Relaxed surfaces of Sm2NiSb4 (P-4m2)

Miller indices refer to the conventional cell with roughly a = 4.3 Å, c = 9.2 Å. A slab's termination, or an adsorbate's site, needn't be the most stable one. Unless it was free, the lattice is the bulk crystal's, which may come from another functional.

A (001) slab (1 Ni, 4 Sb and 2 Sm atoms), relaxed in RPBE with the first 4 atoms held:
7
Lattice="4.3983 0 0 0 4.3983 0 0 0 22.5481" pbc="T T F"
Sm 0 2.199 6.835
Sb 2.199 0 7.268
Ni 0 0 8.735
Sb 0 2.199 9.967
Sm 2.199 0 10.875
Sb 0 0 13.446
Sb 2.199 2.199 13.663

A (001) slab with C added as an adsorbate (1 C, 2 Ni, 8 Sb and 4 Sm atoms), relaxed in RPBE with the first 8 atoms held:
15
Lattice="4.3983 4.3983 0 -4.3983 4.3983 0 0 0 22.5481" pbc="T T F"
Sb -2.199 2.199 6.296
Sb 2.199 2.199 6.296
Sb 0 0 6.515
Sb 0 4.398 6.515
Sm -2.199 4.398 9.058
Sm 2.199 4.398 9.058
Sb 0 2.199 10.081
Sb 0 6.597 10.081
Ni 0 0 11.398
Ni 0 4.398 11.398
Sb -2.199 4.19 12.702
Sb 2.199 4.607 12.702
Sm 0.16 2.199 13.312
Sm -0.16 6.597 13.312
C -2.199 2.199 13.801

A (001) slab with C added as an adsorbate (1 C, 2 Ni, 8 Sb and 4 Sm atoms), relaxed in RPBE with the first 8 atoms held:
15
Lattice="4.3983 4.3983 0 -4.3983 4.3983 0 0 0 22.5481" pbc="T T F"
Sb -2.199 2.199 6.296
Sb 2.199 2.199 6.296
Sb 0 0 6.515
Sb 0 4.398 6.515
Sm -2.199 4.398 9.058
Sm 2.199 4.398 9.058
Sb 0 2.199 10.081
Sb 0 6.597 10.081
Ni 0.036 4.386 11.36
Ni 4.363 4.386 11.36
Sb -2.199 4.594 12.525
Sb 2.199 4.268 12.686
Sm -0.19 2.264 13.45
Sm 0.19 6.662 13.45
C -2.199 3.201 14.17

A (001) slab with CH3 added as an adsorbate (1 C, 3 H, 2 Ni, 8 Sb and 4 Sm atoms), relaxed in RPBE with the first 8 atoms held:
18
Lattice="4.3983 4.3983 0 -4.3983 4.3983 0 0 0 22.5481" pbc="T T F"
Sm 0 2.199 6.835
Sm 0 6.597 6.835
Sb -2.199 4.398 7.268
Sb 2.199 4.398 7.268
Ni 0 0 8.735
Ni 0 4.398 8.735
Sb 0 2.199 9.967
Sb 0 6.597 9.967
Sm -2.202 4.376 10.86
Sm 2.197 4.422 10.855
Sb -0.008 0.08 13.357
Sb -0.008 4.318 13.356
Sb -1.825 6.588 13.642
Sb -1.941 2.196 13.867
C -2.098 6.544 15.84
H 1.453 2.792 16.089
H -2.297 5.507 16.13
H -1.172 6.91 16.296

A (001) slab with CH3 added as an adsorbate (1 C, 3 H, 2 Ni, 8 Sb and 4 Sm atoms), relaxed in RPBE with the first 8 atoms held:
18
Lattice="4.3983 4.3983 0 -4.3983 4.3983 0 0 0 22.5481" pbc="T T F"
Sb -2.199 2.199 6.296
Sb 2.199 2.199 6.296
Sb 0 0 6.515
Sb 0 4.398 6.515
Sm -2.199 4.398 9.058
Sm 2.199 4.398 9.058
Sb 0 2.199 10.081
Sb 0 6.597 10.081
Ni 0.001 0.003 11.346
Ni 0.001 4.396 11.346
Sb 2.202 4.147 12.599
Sb -2.196 4.65 12.599
Sm -0.363 2.199 13.359
Sm 0.374 6.597 13.398
C 2.077 6.597 15.411
H -1.322 2.199 15.903
H -2.81 3.093 15.852
H 1.588 5.704 15.852

A (001) slab (2 Ni, 8 Sb and 4 Sm atoms), relaxed in RPBE with the first 8 atoms held:
14
Lattice="4.3983 4.3983 0 -4.3983 4.3983 0 0 0 22.5481" pbc="T T F"
Sm 0 2.199 6.835
Sm 0 6.597 6.835
Sb -2.199 4.398 7.268
Sb 2.199 4.398 7.268
Ni 0 0 8.735
Ni 0 4.398 8.735
Sb 0 2.199 9.967
Sb 0 6.597 9.967
Sm -2.205 4.406 10.864
Sm 2.193 4.388 10.866
Sb -0.081 4.406 13.394
Sb 4.319 4.389 13.393
Sb -1.996 6.594 13.72
Sb -1.933 2.196 13.849
